Relaxed structures from a DFT study of these cases:
- an O vacancy with added 2 F near the interface of amorphous HfO2 on amorphous InGa3Zn2O8
- an O vacancy near the interface of amorphous HfO2 on amorphous InGa3Zn2O8

They can include metastable forms and reference structures, such as a clean host or a free molecule. Learned potentials proposed many of the starting structures, and made any amorphous part.

A periodic cell (F2Ga30Hf40In10O159Zn20, charge +4), relaxed in r2SCAN:
261
Lattice="11 0 0 0 11 0 0 0 25.96" pbc="T T T"
O 6.341 8.354 0.009
Ga 0.866 4.831 0.209
O 0.593 1.305 0.372
Ga 1.821 9.325 0.542
O 4.538 5.715 0.717
O 4.303 10.968 0.654
O 0.512 8.045 0.834
O 3.465 8.432 0.891
Zn 4.753 1.876 0.974
O 10.268 5.821 0.967
In 9.713 2.407 1.079
O 7.65 9.933 1.345
Zn 7.244 0.814 1.728
O 1.848 5.491 1.682
O 7.199 5.843 1.687
Zn 7.097 7.932 1.771
In 9.816 9.78 1.811
O 1.064 10.347 1.923
Ga 1.399 1.274 2.114
O 6.24 2.573 2.141
Zn 5.74 4.539 2.084
Ga 4.514 9.743 2.074
O 3.157 2.005 2.162
Ga 0.537 6.751 2.279
O 8.99 7.779 2.311
O 9.315 0.809 2.446
O 0.593 3.024 2.377
In 3.496 6.736 2.447
O 8.876 3.681 2.542
Ga 8.916 5.565 2.517
Zn 2.634 3.816 2.688
O 5.261 8.052 2.827
O 5.792 0.04 2.98
O 1.742 7.845 3.141
O 4.265 4.845 3.352
O 3.377 10.142 3.469
O 10.6 5.781 3.563
Zn 4.058 0.988 3.683
Zn 7.591 2.785 3.66
Ga 1.528 9.65 3.715
Ga 0.187 4.049 3.902
O 1.185 0.728 4.042
O 10.325 9.589 3.954
O 8.178 6.008 4.265
In 10.094 0.744 4.479
In 9.065 7.912 4.487
Ga 6.753 10.609 4.477
O 1.926 4.242 4.558
Ga 5.473 7.831 4.684
O 7.112 8.846 4.686
O 3.501 6.863 4.819
O 8.025 0.947 4.91
O 10.237 2.912 4.994
O 6.633 3.486 5.127
Ga 3.508 5.018 5.148
O 3.686 1.948 5.244
Ga 7.235 5.138 5.539
O 1.664 9.317 5.575
O 5.892 6.363 5.679
O 5.883 0.216 5.981
In 1.912 1.188 6.006
Ga 2.78 7.989 6.069
Zn 5.068 2.851 6.154
O 4.596 8.643 6.311
O 9.741 7.86 6.449
O 10.826 0.268 6.505
Zn 0.054 9.25 6.649
Ga 7.475 1.085 6.753
Ga 10.422 3.325 6.769
O 4.092 4.478 6.826
Ga 4.765 10.318 7.102
O 10.565 5.086 7.173
O 1.03 2.58 7.313
O 7.964 5.117 7.258
O 3.088 0.024 7.386
Zn 5.66 7.174 7.37
O 9.052 2.251 7.534
O 6.285 2.27 7.595
Ga 9.174 6.52 7.575
O 2.058 7.34 7.629
O 8.321 10.7 7.744
Ga 9.952 0.557 8.141
Zn 0.988 5.767 8.151
O 7.399 7.551 8.214
O 0.466 9.752 8.597
O 5.81 10.298 8.617
In 7.687 3.561 8.683
Ga 4.221 4.632 8.754
Ga 7.512 9.333 8.789
O 4.569 6.614 8.864
Ga 2.246 10.338 8.881
Zn 1.75 2.608 9.015
Zn 5.412 1.531 9.14
O 3.775 2.832 9.147
O 10.274 6.75 9.156
Ga 2.859 7.346 9.364
O 2.398 5.411 9.528
O 3.486 9.113 9.48
O 6.016 4.569 9.573
O 1.906 0.758 9.946
Ga 10.817 8.568 9.899
O 9.947 0.937 9.953
O 9.046 9.113 9.978
O 7.098 1.991 10.116
In 6.354 6.589 10.122
O 8.903 4.028 10.427
O 4.618 0.613 10.541
O 6.544 8.807 10.503
Ga 4.926 9.813 10.528
Ga 9.634 5.723 10.607
O 1.39 7.772 10.572
O 1.257 3.128 10.796
Ga 8.398 1.026 10.94
Zn 0.476 0.323 11.097
In 3.268 2.012 11.231
O 8.195 6.666 11.15
Ga 1.916 4.854 11.355
Ga 8.16 8.529 11.538
Zn 7.281 3.437 11.638
O 3.595 4.057 11.687
O 0.031 5.25 11.684
O 0.068 9.539 11.841
O 5.21 6.667 11.881
F 8.324 10.497 11.988
In 10.384 3.107 12.113
O 4.505 9.325 12.274
O 8.473 2.052 12.478
Ga 1.14 8.048 12.469
F 6.16 0.735 12.629
Ga 4.81 5.048 12.551
O 0.071 1.219 12.772
O 2.117 6.317 12.806
O 2.932 0.958 12.977
O 6.273 4.066 13.073
Zn 5.773 8.103 13.116
O 7.687 8.29 13.28
O 1.244 3.619 13.441
O 10.591 7.374 13.37
Zn 10.28 10.441 13.422
Zn 3.573 10.232 13.584
O 9.684 4.247 13.832
Hf 0.287 5.501 13.874
O 2.124 8.655 14.008
Hf 7.243 0.986 14.227
Hf 1.574 1.814 14.179
O 4.295 5.298 14.366
Zn 8.99 7.53 14.534
Hf 3.189 6.985 14.684
O 8.84 10.817 14.683
O 4.959 8.015 14.889
O 5.66 2.133 14.988
O 0.475 10.851 15.034
Hf 5.695 4.114 15.152
O 8.424 2.286 15.404
O 1.678 5.731 15.366
O 3.246 10.616 15.439
O 6.067 10.683 15.353
O 2.995 2.427 15.576
O 10.087 6.041 15.617
O 7.282 5.194 15.674
O 0.393 2.186 15.833
Hf 9.083 4.21 15.819
Hf 9.863 0.908 16.107
O 7.985 8.033 16.092
Hf 1.553 9.524 16.12
Hf 4.528 0.982 16.239
Hf 6.152 8.918 16.42
O 2.708 7.746 16.577
O 10.996 8.193 16.701
O 10.929 4.153 17.02
O 5.367 4.076 17.131
Hf 0.706 6.301 17.066
Hf 1.807 3.028 17.186
O 10.043 10.452 17.509
O 5.459 7.256 17.558
O 5.934 1.264 17.685
Hf 9.118 8.562 17.742
O 8.417 4.337 17.763
O 2.124 10.218 17.845
O 9.481 1.888 17.909
Hf 6.805 5.68 17.863
O 7.433 9.708 17.946
O 4.867 9.805 17.857
O 3.468 1.927 17.964
O 2.164 4.875 18.016
Hf 3.668 8.138 18.422
O 0.988 1.868 18.632
O 8.223 6.916 18.671
Hf 5.26 2.889 18.851
Hf 10.045 3.675 18.896
O 10.741 5.801 18.86
O 1.651 7.552 18.964
Hf 10.061 0.482 19.266
Hf 6.401 10.989 19.261
Hf 2.643 0.543 19.363
O 6.056 4.823 19.497
O 10.141 8.471 19.542
O 3.833 6.507 19.695
O 6.9 2.122 19.848
Hf 1.775 5.654 19.913
O 4.607 0.954 20.042
O 3.225 9.453 20.082
O 8.359 10.838 20.139
O 8.798 4.586 20.238
O 0.759 10.814 20.181
O 0.673 3.974 20.349
Hf 9.477 6.553 20.407
O 9.796 2.147 20.5
O 4.149 3.47 20.454
Hf 0.966 8.805 20.527
O 6.139 9.758 20.959
O 2.326 1.655 21.16
Hf 4.745 5.334 21.203
Hf 7.644 3.249 21.323
O 0.416 6.818 21.255
O 8.075 7.701 21.325
Hf 0.52 2.348 21.555
O 2.668 5.608 21.745
Hf 8.115 9.648 21.816
Hf 4.358 9.055 21.863
O 10.277 9.486 21.946
Hf 4.184 2.015 22.011
O 6.641 4.887 22.016
O 5.315 7.191 22.029
O 2.283 8.443 22.162
O 9.155 5.657 22.394
O 6.21 2.161 22.523
O 4.184 10.962 22.517
O 4.231 3.992 22.915
Hf 7.234 6.664 22.917
O 8.685 2.822 23.005
Hf 1.619 6.766 23.087
O 0.414 0.947 23.23
O 0.46 3.503 23.16
O 7.257 8.683 23.522
O 8.669 10.777 23.505
Hf 10.67 10.159 23.757
Hf 9.624 4.396 23.947
O 3.161 1.72 24.034
O 0.307 8.194 23.976
O 4.309 8.922 24.011
Hf 7.075 2.174 24.415
O 3.111 6.364 24.408
O 0.322 5.79 24.541
O 5.817 5.961 24.46
Hf 3.904 10.859 24.552
O 6.051 0.296 24.655
Hf 1.255 2.177 24.666
O 8.542 6.402 24.657
Hf 4.12 4.474 24.817
O 1.907 10.272 24.944
Hf 7.494 9.968 25.137
O 8.046 3.838 25.184
Hf 4.645 7.449 25.334
O 5.411 2.993 25.41
Hf 10.183 7.344 25.405
O 10.671 3.485 25.544
O 2.325 3.809 25.495
O 9.578 9.394 25.528
Zn 7.173 5.429 25.794
O 8.153 1.178 25.918

A periodic cell (F2Ga30Hf40In10O159Zn20, charge +1, net moment 1 μB), relaxed in r2SCAN:
261
Lattice="11 0 0 0 11 0 0 0 25.96" pbc="T T T"
Ga 0.881 4.839 0.185
O 0.608 1.287 0.358
Ga 1.824 9.307 0.538
O 4.521 5.717 0.711
O 0.632 7.923 0.718
O 4.3 10.956 0.653
O 10.249 5.794 0.919
O 3.475 8.432 0.904
Zn 4.76 1.862 0.988
In 9.713 2.411 1.079
O 7.673 9.931 1.348
Zn 7.263 0.826 1.734
O 1.826 5.466 1.686
O 7.199 5.846 1.664
Zn 7.094 7.941 1.799
In 9.766 9.809 1.839
O 1 10.3 1.904
Ga 1.381 1.25 2.111
O 6.221 2.58 2.129
Zn 5.735 4.543 2.071
Ga 4.508 9.737 2.089
O 3.139 1.979 2.151
Ga 0.49 6.741 2.25
O 9.086 7.762 2.299
O 0.573 2.989 2.363
O 9.325 0.84 2.467
O 8.873 3.677 2.541
Ga 8.896 5.553 2.507
In 3.459 6.729 2.456
Zn 2.63 3.792 2.679
O 5.239 8.035 2.841
O 5.756 0.02 2.991
O 1.684 7.827 3.132
O 4.249 4.846 3.339
O 3.324 10.129 3.442
O 10.58 5.749 3.538
Zn 7.56 2.798 3.63
Zn 4.036 0.967 3.688
Ga 1.49 9.629 3.715
Ga 0.171 4.026 3.874
O 1.175 0.71 4.035
O 10.305 9.609 3.985
O 8.15 6.022 4.244
In 10.086 0.759 4.495
O 1.904 4.224 4.54
In 9.08 7.9 4.472
Ga 6.746 10.6 4.465
Ga 5.471 7.822 4.688
O 7.119 8.835 4.659
O 3.475 6.841 4.817
O 8.017 0.931 4.922
O 10.228 2.913 4.999
O 6.596 3.512 5.077
Ga 3.481 4.992 5.131
O 3.68 1.947 5.238
Ga 7.224 5.138 5.525
O 1.645 9.284 5.572
O 5.898 6.377 5.702
O 5.878 0.185 5.977
In 1.92 1.191 6.005
Ga 2.767 7.965 6.075
Zn 5.071 2.847 6.15
O 4.579 8.629 6.291
O 9.744 7.846 6.44
O 10.841 0.27 6.515
Zn 0.045 9.248 6.66
Ga 7.465 1.041 6.761
Ga 10.428 3.33 6.771
O 4.083 4.482 6.809
Ga 4.763 10.296 7.108
O 7.985 5.088 7.227
O 10.572 5.088 7.189
O 1.042 2.595 7.298
Zn 5.662 7.194 7.39
O 3.079 10.996 7.375
O 9.08 2.242 7.546
O 6.316 2.26 7.561
Ga 9.162 6.517 7.578
O 2.05 7.329 7.642
O 8.342 10.681 7.753
Ga 9.963 0.557 8.154
Zn 0.974 5.768 8.197
O 7.429 7.515 8.215
O 0.46 9.751 8.605
O 5.827 10.176 8.576
In 7.69 3.545 8.668
Ga 4.208 4.64 8.739
Ga 7.51 9.302 8.795
O 4.558 6.612 8.863
Ga 2.252 10.344 8.894
Zn 1.734 2.644 9.016
Zn 5.394 1.574 9.124
O 3.74 2.876 9.13
O 10.271 6.76 9.159
Ga 2.845 7.342 9.387
O 6.017 4.566 9.54
O 3.467 9.1 9.491
O 2.382 5.428 9.571
O 1.874 0.776 9.923
Ga 10.811 8.588 9.927
O 9.94 0.927 9.969
O 9.038 9.11 10.006
O 7.102 2.015 10.118
In 6.336 6.568 10.148
O 8.91 4.035 10.418
O 4.574 0.569 10.451
O 6.534 8.77 10.501
Ga 9.631 5.732 10.608
O 1.371 7.781 10.593
Ga 4.914 9.795 10.565
O 1.204 3.135 10.793
Ga 8.386 1.041 10.941
Zn 0.483 0.362 11.124
In 3.29 1.983 11.191
O 8.187 6.654 11.157
Ga 1.902 4.819 11.401
Zn 7.263 3.433 11.619
Ga 8.128 8.52 11.554
O 3.584 4.014 11.713
O 0.013 5.273 11.706
O 5.199 6.618 11.892
O 0.082 9.566 11.856
F 8.236 10.519 11.981
In 10.359 3.128 12.112
O 4.499 9.286 12.28
O 8.458 2.059 12.49
Ga 1.148 8.055 12.487
F 6.091 0.819 12.648
Ga 4.798 5.014 12.563
O 0.042 1.245 12.795
O 2.127 6.316 12.818
O 2.883 0.975 12.944
O 6.293 4.066 13.083
Zn 5.762 8.089 13.138
O 7.68 8.307 13.287
O 1.26 3.666 13.415
O 10.599 7.39 13.377
Zn 10.29 10.44 13.435
Zn 3.592 10.261 13.554
O 9.699 4.241 13.87
Hf 0.28 5.524 13.887
O 2.118 8.638 14.04
Hf 1.57 1.86 14.15
Hf 7.245 1.008 14.215
O 4.308 5.278 14.39
Zn 8.973 7.537 14.517
Hf 3.204 6.983 14.692
O 8.847 10.848 14.671
O 4.968 7.988 14.934
O 5.656 2.148 14.996
O 0.478 10.838 15.044
Hf 5.745 4.126 15.151
O 8.402 2.301 15.422
O 1.688 5.729 15.378
O 3.289 10.603 15.442
O 6.088 10.698 15.363
O 2.983 2.421 15.574
O 10.101 6.042 15.636
O 7.326 5.2 15.71
O 0.372 2.219 15.797
Hf 9.128 4.205 15.864
Hf 9.875 0.931 16.093
O 7.984 8.057 16.091
Hf 1.589 9.537 16.104
Hf 4.524 0.99 16.233
Hf 6.156 8.928 16.422
O 2.724 7.738 16.597
O 0.012 8.208 16.703
O 5.393 4.087 17.131
O 10.949 4.183 17.07
Hf 0.71 6.307 17.069
Hf 1.793 3.045 17.171
O 10.034 10.481 17.506
O 5.484 7.261 17.585
O 5.932 1.269 17.688
Hf 9.13 8.591 17.707
O 8.442 4.351 17.829
O 2.111 10.258 17.842
O 9.498 1.915 17.91
Hf 6.819 5.686 17.874
O 4.877 9.803 17.887
O 3.471 1.95 17.962
O 2.181 4.883 18.029
O 7.442 9.728 17.952
Hf 3.686 8.129 18.433
O 0.989 1.904 18.638
O 8.252 6.943 18.653
Hf 5.268 2.898 18.843
Hf 10.084 3.698 18.918
O 10.767 5.828 18.89
O 1.66 7.58 18.97
Hf 10.046 0.497 19.264
Hf 6.397 10.988 19.257
Hf 2.647 0.563 19.351
O 6.066 4.828 19.502
O 10.154 8.523 19.524
O 3.834 6.522 19.712
O 6.907 2.137 19.841
Hf 1.781 5.682 19.917
O 4.612 0.961 20.04
O 3.214 9.479 20.085
O 0.753 10.856 20.189
O 8.353 10.861 20.158
O 8.818 4.645 20.313
O 0.688 3.987 20.37
Hf 9.507 6.637 20.357
O 9.793 2.17 20.505
O 4.16 3.469 20.456
Hf 0.991 8.838 20.52
O 6.139 9.755 20.961
O 2.346 1.661 21.167
Hf 4.726 5.327 21.199
Hf 7.627 3.238 21.336
O 0.422 6.871 21.253
O 8.09 7.707 21.341
Hf 0.536 2.343 21.546
O 2.645 5.601 21.751
Hf 8.114 9.661 21.836
Hf 4.355 9.067 21.866
O 10.272 9.508 21.936
Hf 4.2 2.02 22.02
O 6.635 4.885 22.021
O 5.311 7.191 22.03
O 2.293 8.465 22.164
O 9.196 5.58 22.29
O 6.234 2.141 22.519
O 4.199 10.965 22.522
O 4.239 3.981 22.917
Hf 7.189 6.68 22.892
O 8.684 2.826 23.014
Hf 1.641 6.771 23.08
O 0.431 0.933 23.223
O 0.465 3.477 23.158
O 7.262 8.68 23.527
O 8.679 10.77 23.518
Hf 10.668 10.157 23.755
O 0.283 8.184 23.936
O 3.176 1.706 24.039
Hf 9.639 4.365 23.975
O 4.312 8.915 24.008
Hf 7.09 2.166 24.44
O 3.126 6.364 24.394
O 0.331 5.775 24.504
O 5.831 5.959 24.462
O 8.602 6.334 24.522
Hf 3.916 10.845 24.563
O 6.059 0.289 24.668
Hf 1.271 2.16 24.665
Hf 4.135 4.474 24.809
O 1.919 10.253 24.938
O 8.072 3.827 25.215
Hf 7.498 9.963 25.18
O 5.419 2.989 25.407
Hf 10.19 7.345 25.386
Hf 4.658 7.448 25.36
O 10.691 3.468 25.535
O 2.333 3.807 25.477
O 9.599 9.369 25.532
Zn 7.209 5.441 25.774
O 8.194 1.183 25.884
O 6.34 8.34 25.954

A periodic cell (F2Ga30Hf40In10O159Zn20), relaxed in r2SCAN:
261
Lattice="11 0 0 0 11 0 0 0 25.96" pbc="T T T"
O 6.274 8.406 0.018
Ga 0.864 4.842 0.192
O 0.629 1.319 0.371
Ga 1.813 9.346 0.547
O 4.518 5.734 0.735
O 4.285 10.968 0.663
O 0.501 8.074 0.846
O 3.441 8.439 0.913
Zn 4.78 1.867 0.98
O 10.277 5.827 0.951
In 9.745 2.415 1.084
O 7.712 9.945 1.328
Zn 7.295 0.831 1.718
O 1.832 5.499 1.678
O 7.177 5.838 1.713
Zn 7.083 7.952 1.778
In 9.802 9.782 1.819
O 1.059 10.358 1.936
Ga 1.413 1.274 2.121
O 6.236 2.583 2.138
Zn 5.724 4.537 2.078
Ga 4.509 9.743 2.085
O 3.166 2.003 2.165
Ga 0.512 6.762 2.274
O 9.025 7.752 2.333
O 0.601 3.014 2.375
O 9.358 0.834 2.462
O 8.909 3.703 2.542
Ga 8.899 5.59 2.518
In 3.476 6.734 2.459
Zn 2.624 3.814 2.681
O 5.24 8.046 2.848
O 5.78 0.022 2.977
O 1.72 7.835 3.158
O 4.247 4.842 3.355
O 3.361 10.138 3.477
Zn 7.582 2.826 3.615
O 10.595 5.778 3.561
Zn 4.068 0.984 3.687
Ga 1.524 9.643 3.724
Ga 0.162 4.044 3.881
O 10.327 9.599 3.972
O 1.193 0.731 4.061
O 8.183 6.009 4.285
In 10.102 0.75 4.487
In 9.076 7.908 4.486
Ga 6.755 10.6 4.456
O 1.896 4.232 4.557
Ga 5.473 7.821 4.694
O 7.116 8.836 4.686
O 3.489 6.835 4.834
O 8.036 0.914 4.926
O 10.227 2.915 4.999
O 6.624 3.499 5.088
Ga 3.479 4.986 5.14
O 3.696 1.959 5.24
Ga 7.232 5.132 5.541
O 1.655 9.289 5.584
O 5.906 6.373 5.705
O 5.88 0.188 5.968
In 1.936 1.206 6.011
Ga 2.77 7.962 6.078
Zn 5.088 2.849 6.151
O 4.582 8.626 6.302
O 10.845 0.268 6.522
O 9.745 7.853 6.455
Zn 0.053 9.249 6.665
Ga 7.472 1.036 6.755
Ga 10.428 3.328 6.769
O 4.093 4.478 6.816
Ga 4.771 10.298 7.103
O 7.984 5.084 7.248
O 10.572 5.088 7.183
O 1.044 2.6 7.303
O 3.089 0.001 7.382
Zn 5.659 7.188 7.393
O 6.322 2.249 7.564
O 9.084 2.241 7.55
Ga 9.162 6.516 7.583
O 2.052 7.321 7.643
O 8.342 10.679 7.758
Ga 9.962 0.556 8.153
Zn 0.972 5.762 8.198
O 7.427 7.512 8.214
O 0.471 9.738 8.611
O 5.832 10.177 8.573
In 7.688 3.534 8.678
Ga 4.206 4.627 8.743
Ga 7.51 9.297 8.796
O 4.557 6.604 8.866
Ga 2.26 10.336 8.895
Zn 1.736 2.631 9.021
Zn 5.396 1.554 9.122
O 3.741 2.86 9.13
O 10.272 6.749 9.164
Ga 2.845 7.332 9.387
O 6.011 4.556 9.538
O 3.471 9.09 9.496
O 2.383 5.413 9.565
O 1.875 0.765 9.926
Ga 10.813 8.582 9.934
O 9.943 0.912 9.97
O 9.036 9.096 10.006
O 7.101 2 10.118
In 6.333 6.555 10.148
O 4.572 0.554 10.45
O 8.908 4.021 10.422
O 6.531 8.757 10.5
Ga 9.631 5.717 10.611
O 1.376 7.766 10.592
Ga 4.915 9.782 10.577
O 1.203 3.121 10.796
Ga 8.386 1.023 10.938
Zn 0.487 0.346 11.129
In 3.294 1.97 11.197
O 8.185 6.64 11.152
Ga 1.902 4.809 11.399
Zn 7.271 3.411 11.639
Ga 8.125 8.503 11.556
O 3.584 4.004 11.704
O 0.019 5.261 11.698
O 0.077 9.545 11.846
O 5.202 6.602 11.895
F 8.209 10.499 11.969
In 10.367 3.104 12.114
O 4.508 9.276 12.293
O 8.466 2.035 12.484
Ga 1.145 8.031 12.487
F 6.084 0.827 12.641
Ga 4.796 4.998 12.567
O 0.046 1.218 12.8
O 2.123 6.295 12.813
O 2.882 0.953 12.94
O 6.272 4.028 13.085
Zn 5.764 8.068 13.152
O 7.684 8.283 13.291
O 1.259 3.641 13.422
O 10.594 7.375 13.373
Zn 10.289 10.411 13.438
Zn 3.576 10.232 13.568
O 9.69 4.226 13.836
Hf 0.272 5.505 13.884
O 2.116 8.617 14.033
Hf 7.229 0.98 14.219
Hf 1.577 1.837 14.16
O 4.289 5.258 14.384
Zn 8.966 7.512 14.537
Hf 3.195 6.964 14.7
O 8.832 10.816 14.66
O 4.963 7.964 14.936
O 5.647 2.116 15.012
O 0.46 10.79 15.043
Hf 5.709 4.095 15.166
O 8.401 2.268 15.403
O 1.671 5.719 15.375
O 3.252 10.593 15.444
O 6.079 10.665 15.354
O 2.984 2.409 15.58
O 10.082 6.015 15.617
O 7.295 5.175 15.668
O 0.375 2.173 15.799
Hf 9.099 4.181 15.837
Hf 9.865 0.892 16.09
O 7.98 8.013 16.118
Hf 1.564 9.498 16.124
Hf 4.519 0.945 16.253
Hf 6.154 8.9 16.435
O 2.722 7.723 16.595
O 10.996 8.161 16.726
O 5.37 4.076 17.142
O 10.934 4.158 17.051
Hf 0.681 6.254 17.085
Hf 1.78 3.007 17.18
O 10.024 10.436 17.497
O 5.48 7.25 17.592
O 5.941 1.258 17.686
O 8.415 4.317 17.759
Hf 9.117 8.54 17.758
O 4.853 9.808 17.843
O 9.491 1.881 17.895
Hf 6.823 5.661 17.88
O 2.104 10.202 17.856
O 3.47 1.915 17.963
O 2.166 4.854 18.021
O 7.428 9.691 17.968
Hf 3.676 8.117 18.436
O 0.997 1.824 18.616
O 8.235 6.892 18.692
Hf 5.262 2.881 18.855
Hf 10.04 3.683 18.912
O 10.747 5.801 18.91
O 1.656 7.551 18.981
Hf 10.074 0.473 19.248
Hf 6.417 10.995 19.264
Hf 2.658 0.522 19.359
O 6.092 4.793 19.515
O 10.136 8.472 19.555
O 3.838 6.491 19.692
O 6.91 2.127 19.84
Hf 1.782 5.653 19.924
O 4.62 0.959 20.038
O 3.246 9.459 20.081
O 8.369 10.846 20.141
O 0.763 10.81 20.195
O 0.717 3.944 20.341
O 8.852 4.567 20.288
O 9.835 2.125 20.476
O 4.159 3.473 20.463
Hf 9.467 6.535 20.457
Hf 0.956 8.796 20.524
O 6.136 9.769 20.949
O 2.348 1.632 21.159
Hf 4.737 5.349 21.216
Hf 7.613 3.295 21.307
O 0.41 6.817 21.274
O 8.05 7.708 21.327
Hf 0.542 2.327 21.535
O 2.653 5.608 21.756
Hf 8.107 9.652 21.819
Hf 4.363 9.061 21.87
O 10.268 9.477 21.949
Hf 4.202 2.027 22.021
O 6.635 4.921 22.038
O 5.296 7.205 22.034
O 2.286 8.454 22.15
O 6.22 2.159 22.522
O 9.147 5.746 22.494
O 4.214 10.973 22.53
O 4.235 3.991 22.924
O 8.702 2.827 22.951
Hf 7.245 6.698 22.964
O 0.472 3.494 23.138
Hf 1.631 6.775 23.085
O 0.425 0.947 23.231
O 7.204 8.728 23.503
O 8.672 10.781 23.5
Hf 10.665 10.163 23.753
Hf 9.654 4.39 23.884
O 3.171 1.721 24.036
O 0.329 8.21 23.977
O 4.277 8.927 24.016
Hf 7.105 2.205 24.412
O 3.097 6.366 24.416
O 0.313 5.795 24.521
O 5.793 5.974 24.476
Hf 3.921 10.863 24.563
O 6.066 0.319 24.695
Hf 1.267 2.182 24.665
Hf 4.138 4.486 24.811
O 8.464 6.594 24.758
O 1.919 10.287 24.95
O 8.034 3.93 25.077
Hf 7.499 9.97 25.16
O 5.426 3.008 25.416
Hf 10.189 7.357 25.4
Hf 4.633 7.461 25.357
O 10.673 3.492 25.529
O 2.328 3.821 25.485
O 9.602 9.418 25.507
Zn 7.192 5.48 25.813
O 8.21 1.266 25.886
